Relaxed crystal structures

GdNbO4 (C2/c), relaxed in r2SCAN+rVV10:
{"group": "C2/c", "cell": {"a": 7.116, "b": 11.06, "c": 5.108, "beta": 131.46}, "sites": [["Gd", "4e", 0, 0.1289, 0.25], ["Nb", "4e", 0, 0.6065, 0.25], ["O", "8f", 0.1577, 0.2902, 0.6622], ["O", "8f", 0.2436, 0.4679, 0.1994]]}

MnGeO3 (R-3), relaxed in r2SCAN+rVV10:
{"group": "R-3", "cell": {"a": 5, "c": 14.3}, "sites": [["Mn", "6c", 0, 0, 0.1367], ["Ge", "6c", 0, 0, 0.3429], ["O", "18f", 0.0128, 0.381, 0.9256]]}

MnGeO3 (R-3), relaxed in HSE06:
{"group": "R-3", "cell": {"a": 5.008, "c": 14.382}, "sites": [["Mn", "6c", 0, 0, 0.1362], ["Ge", "6c", 0, 0, 0.3425], ["O", "18f", 0.0128, 0.3821, 0.9264]]}

Ca2GdO3 (P-3m1), relaxed in r2SCAN+rVV10:
{"group": "P-3m1", "cell": {"a": 3.375, "c": 8.416}, "sites": [["Ca", "2d", "1/3", "2/3", 0.3371], ["Gd", "1a", 0, 0, 0], ["O", "1b", 0, 0, 0.5], ["O", "2d", "1/3", "2/3", 0.8278]]}

Ca2GdO3 (Immm), relaxed in r2SCAN+rVV10:
{"group": "Immm", "cell": {"a": 3.376, "b": 4.796, "c": 10.26}, "sites": [["Gd", "2a", 0, 0, 0], ["Ca", "4i", 0, 0, 0.332], ["O", "2d", 0.5, 0, 0.5], ["O", "4j", 0.5, 0, 0.1674]]}

Sr5Mn5O13 (P4/m), relaxed in r2SCAN+rVV10:
{"group": "P4/m", "cell": {"a": 8.558, "c": 3.787}, "sites": [["Sr", "1a", 0, 0, 0], ["Sr", "4j", 0.2169, 0.3845, 0], ["Mn", "1d", 0.5, 0.5, 0.5], ["Mn", "4k", 0.0975, 0.6934, 0.5], ["O", "1c", 0.5, 0.5, 0], ["O", "4j", 0.087, 0.6691, 0], ["O", "4k", 0.0991, 0.2122, 0.5], ["O", "4k", 0.2898, 0.574, 0.5]]}

GdScO3 (Pnma), relaxed in r2SCAN+rVV10:
{"group": "Pnma", "cell": {"a": 5.739, "b": 7.913, "c": 5.464}, "sites": [["Gd", "4c", 0.0612, 0.25, 0.4822], ["Sc", "4a", 0, 0, 0], ["O", "4c", 0.4503, 0.25, 0.6218], ["O", "8d", 0.1951, 0.5634, 0.6923]]}
